Relaxed structures: P4/nmm NdOBr(001) on Cmcm Ta3N5(001)

5 cells of NdOBr(001) on 4 of Ta3N5(001), with [100] along [100]; the film is strained by +1.2% and −4.3% in the plane and +3.0% along its normal. The learned potential PET-MAD placed the film on the substrate, for up to three pairs of terminations. DFT then relaxed up to 6 Å on each side of the interface, with the rest of the substrate held and the rest of the film rigid, and the same atoms of each slab alone.

The interface (30 Br, 100 N, 30 Nd, 30 O and 60 Ta atoms), relaxed in r2SCAN+rVV10:
250
Lattice="3.874 0 0 0 20.4808 0 0 0 61.44" pbc="T T F"
N 1.934 2.02 6.501
N 3.871 7.14 6.501
N 1.934 12.26 6.501
N 3.871 17.38 6.501
Ta 3.871 1.461 6.766
Ta 1.934 6.581 6.766
Ta 3.871 11.702 6.766
Ta 1.934 16.822 6.766
N 1.935 4.817 7.223
N 3.872 9.937 7.223
N 1.935 15.057 7.223
N 3.872 20.177 7.223
Ta 1.936 3.241 8.326
Ta 3.873 8.361 8.326
Ta 1.936 13.481 8.326
Ta 3.873 18.601 8.326
N 3.873 2.507 8.436
N 1.936 7.627 8.436
N 3.873 12.748 8.436
N 1.936 17.868 8.436
N 1.939 4.658 9.834
N 0.002 9.778 9.834
N 1.939 14.898 9.834
N 0.002 20.018 9.834
N 1.937 1.987 10.238
N 3.873 7.107 10.238
N 1.937 12.227 10.238
N 3.873 17.347 10.238
Ta 0.002 1.381 10.436
Ta 1.94 6.501 10.436
Ta 0.002 11.621 10.436
Ta 1.94 16.741 10.436
Ta 1.937 3.752 11.648
Ta 0 8.872 11.648
Ta 1.937 13.992 11.648
Ta 0 19.112 11.648
N 0 3.158 11.788
N 1.937 8.278 11.788
N 0 13.398 11.788
N 1.937 18.518 11.788
N 0 0.482 12.255
N 1.937 5.602 12.255
N 0 10.722 12.255
N 1.937 15.842 12.255
Ta 0 2.016 13.599
N 1.937 2.694 13.599
Ta 1.937 7.136 13.599
N 0 7.814 13.599
Ta 0 12.257 13.599
N 1.937 12.934 13.599
Ta 1.937 17.377 13.599
N 0 18.054 13.599
N 0 0.482 14.943
N 1.937 5.602 14.943
N 0 10.722 14.943
N 1.937 15.842 14.943
N 0 3.158 15.411
N 1.937 8.278 15.411
N 0 13.398 15.411
N 1.937 18.518 15.411
Ta 1.937 3.752 15.551
Ta 0 8.872 15.551
Ta 1.937 13.992 15.551
Ta 0 19.112 15.551
Ta 0 1.369 16.784
Ta 1.937 6.489 16.784
Ta 0 11.609 16.784
Ta 1.937 16.729 16.784
N 1.937 1.963 16.924
N 0 7.083 16.924
N 1.937 12.203 16.924
N 0 17.323 16.924
N 1.937 4.639 17.392
N 0 9.759 17.392
N 1.937 14.879 17.392
N 0 19.999 17.392
N 0 2.426 18.735
Ta 1.937 3.104 18.735
N 1.937 7.547 18.735
Ta 0 8.224 18.735
N 0 12.667 18.735
Ta 1.937 13.344 18.735
N 1.937 17.787 18.735
Ta 0 18.464 18.735
N 1.937 4.639 20.079
N 0 9.759 20.079
N 1.937 14.879 20.079
N 0 19.999 20.079
N 1.937 1.963 20.547
N 0 7.083 20.547
N 1.937 12.203 20.547
N 0 17.323 20.547
Ta 0 1.369 20.687
Ta 1.937 6.489 20.687
Ta 0 11.609 20.687
Ta 1.937 16.729 20.687
Ta 1.937 3.752 21.92
Ta 0 8.872 21.92
Ta 1.937 13.992 21.92
Ta 0 19.112 21.92
N 0 3.158 22.06
N 1.937 8.278 22.06
N 0 13.398 22.06
N 1.937 18.518 22.06
N 0 0.482 22.527
N 1.937 5.602 22.527
N 0 10.722 22.527
N 1.937 15.842 22.527
Ta 0 2.016 23.871
N 1.937 2.694 23.871
Ta 1.937 7.136 23.871
N 0 7.814 23.871
Ta 0 12.257 23.871
N 1.937 12.934 23.871
Ta 1.937 17.377 23.871
N 0 18.054 23.871
N 0 0.482 25.215
N 1.937 5.602 25.215
N 0 10.722 25.215
N 1.937 15.842 25.215
N 0 3.158 25.683
N 1.937 8.278 25.683
N 0 13.398 25.683
N 1.937 18.518 25.683
Ta 1.937 3.752 25.823
Ta 0 8.872 25.823
Ta 1.937 13.992 25.823
Ta 0 19.112 25.823
Ta 3.867 1.391 27.028
Ta 1.941 6.505 27.027
Ta 3.863 11.635 27.024
Ta 1.95 16.757 27.025
N 1.925 1.978 27.235
N 0.008 7.097 27.239
N 1.92 12.216 27.228
N 0.019 17.337 27.224
N 1.921 4.651 27.634
N 0.01 9.775 27.644
N 1.921 14.899 27.637
N 0.019 20.017 27.63
N 3.827 12.741 29.022
N 1.991 17.847 29.026
N 3.837 2.481 29.057
Ta 1.899 3.24 29.123
N 1.963 7.626 29.053
Ta 0.026 8.392 29.128
Ta 1.892 13.498 29.111
Ta 0.053 18.601 29.106
N 1.941 4.782 30.268
N 3.839 9.905 30.327
N 1.969 15.024 30.313
N 3.871 20.146 30.267
Ta 3.828 1.431 30.734
Ta 1.976 6.559 30.703
Ta 3.808 11.704 30.702
Ta 2.006 16.811 30.717
N 0.049 7.087 30.945
N 1.859 12.236 30.868
N 0.087 17.38 30.893
N 1.876 1.999 30.96
Br 3.092 0.317 33.58
Br 2.94 4.472 33.59
Br 3.195 12.554 33.635
Br 2.688 16.629 33.629
Br 2.843 8.561 33.654
Nd 1.028 2.402 35.176
Nd 0.991 6.474 35.216
Nd 0.993 18.758 35.22
Nd 1.022 10.521 35.267
Nd 0.998 14.622 35.269
O 1.023 0.329 36.37
O 2.958 2.373 36.424
O 1.008 4.414 36.39
O 0.996 8.493 36.441
O 1.031 12.593 36.436
O 0.977 16.705 36.404
O 2.934 18.754 36.441
O 2.933 6.458 36.467
O 2.954 10.547 36.506
O 2.938 14.645 36.484
Nd 2.954 0.341 37.61
Nd 2.945 4.415 37.622
Nd 2.923 16.708 37.648
Nd 2.937 8.488 37.668
Nd 2.959 12.585 37.677
Br 1.006 2.362 39.197
Br 1.006 6.458 39.197
Br 1.006 10.554 39.197
Br 1.006 14.65 39.197
Br 1.006 18.746 39.197
Br 2.943 0.314 41.397
Br 2.943 4.41 41.397
Br 2.943 8.506 41.397
Br 2.943 12.602 41.397
Br 2.943 16.698 41.397
Nd 1.006 2.362 42.949
Nd 1.006 6.458 42.949
Nd 1.006 10.554 42.949
Nd 1.006 14.651 42.949
Nd 1.006 18.747 42.949
O 1.006 0.314 44.133
O 1.006 4.41 44.133
O 1.006 8.506 44.133
O 1.006 12.603 44.133
O 1.006 16.699 44.133
O 2.943 2.362 44.186
O 2.943 6.458 44.186
O 2.943 10.555 44.186
O 2.943 14.651 44.186
O 2.943 18.747 44.186
Nd 2.943 0.314 45.37
Nd 2.943 4.41 45.37
Nd 2.943 8.506 45.37
Nd 2.943 12.602 45.37
Nd 2.943 16.698 45.37
Br 1.006 2.362 46.92
Br 1.006 6.458 46.92
Br 1.006 10.554 46.92
Br 1.006 14.65 46.92
Br 1.006 18.746 46.92
Br 2.943 0.314 49.12
Br 2.943 4.41 49.12
Br 2.943 8.506 49.12
Br 2.943 12.602 49.12
Br 2.943 16.698 49.12
Nd 1.006 2.364 50.688
Nd 1.006 6.46 50.688
Nd 1.006 10.556 50.688
Nd 1.006 14.653 50.688
Nd 1.006 18.749 50.688
O 1.01 0.315 51.937
O 1.01 4.411 51.937
O 1.01 8.507 51.937
O 1.01 12.603 51.937
O 1.01 16.699 51.937
O 2.948 2.364 51.974
O 2.948 6.46 51.974
O 2.948 10.556 51.974
O 2.948 14.652 51.974
O 2.948 18.748 51.974
Nd 2.946 0.312 53.22
Nd 2.946 4.408 53.22
Nd 2.946 8.505 53.22
Nd 2.946 12.601 53.22
Nd 2.946 16.697 53.22
Br 1.006 2.362 54.872
Br 1.006 6.458 54.872
Br 1.006 10.555 54.872
Br 1.006 14.651 54.872
Br 1.006 18.747 54.872

The strained slab of P4/nmm NdOBr(001) alone (30 Br, 30 Nd and 30 O atoms), relaxed in r2SCAN+rVV10:
90
Lattice="3.874 0 0 0 20.4808 0 0 0 34.56" pbc="T T F"
Br 2.932 0.312 6.712
Br 2.932 4.408 6.712
Br 2.932 8.504 6.712
Br 2.932 12.601 6.712
Br 2.932 16.697 6.712
Nd 0.995 2.36 8.342
Nd 0.995 6.456 8.342
Nd 0.995 10.552 8.342
Nd 0.995 14.648 8.342
Nd 0.995 18.745 8.342
O 0.995 0.312 9.517
O 0.995 4.408 9.517
O 0.995 8.504 9.517
O 0.995 12.6 9.517
O 0.995 16.697 9.517
O 2.932 2.36 9.578
O 2.932 6.456 9.578
O 2.932 10.552 9.578
O 2.932 14.648 9.578
O 2.932 18.745 9.578
Nd 2.932 0.312 10.757
Nd 2.932 4.408 10.757
Nd 2.932 8.504 10.757
Nd 2.932 12.6 10.757
Nd 2.932 16.697 10.757
Br 0.995 2.36 12.318
Br 0.995 6.456 12.318
Br 0.995 10.552 12.318
Br 0.995 14.648 12.318
Br 0.995 18.744 12.318
Br 2.933 0.312 14.518
Br 2.933 4.408 14.518
Br 2.933 8.504 14.518
Br 2.933 12.6 14.518
Br 2.933 16.696 14.518
Nd 0.995 2.36 16.07
Nd 0.995 6.456 16.07
Nd 0.995 10.552 16.07
Nd 0.995 14.649 16.07
Nd 0.995 18.745 16.07
O 0.995 0.312 17.254
O 2.932 2.36 17.306
O 0.995 4.408 17.254
O 2.932 6.456 17.306
O 0.995 8.504 17.254
O 2.932 10.552 17.306
O 0.995 12.6 17.254
O 2.932 14.649 17.306
O 0.995 16.697 17.254
O 2.932 18.745 17.306
Nd 2.932 0.312 18.49
Nd 2.932 4.408 18.49
Nd 2.932 8.504 18.49
Nd 2.932 12.6 18.49
Nd 2.932 16.696 18.49
Br 0.995 2.36 20.041
Br 0.995 6.456 20.041
Br 0.995 10.552 20.041
Br 0.995 14.648 20.041
Br 0.995 18.744 20.041
Br 2.933 0.312 22.241
Br 2.933 4.408 22.241
Br 2.933 8.504 22.241
Br 2.933 12.6 22.241
Br 2.933 16.696 22.241
Nd 0.995 2.362 23.809
Nd 0.995 6.458 23.809
Nd 0.995 10.554 23.809
Nd 0.995 14.65 23.809
Nd 0.995 18.747 23.809
O 0.999 0.313 25.058
O 2.937 2.361 25.095
O 0.999 4.409 25.058
O 2.937 6.457 25.095
O 0.999 8.505 25.058
O 2.937 10.554 25.095
O 0.999 12.601 25.058
O 2.937 14.65 25.095
O 0.999 16.697 25.058
O 2.937 18.746 25.095
Nd 2.935 0.31 26.341
Nd 2.935 4.406 26.341
Nd 2.935 8.502 26.341
Nd 2.935 12.599 26.341
Nd 2.935 16.695 26.341
Br 0.996 2.36 27.993
Br 0.996 6.456 27.993
Br 0.996 10.552 27.993
Br 0.996 14.649 27.993
Br 0.996 18.745 27.993
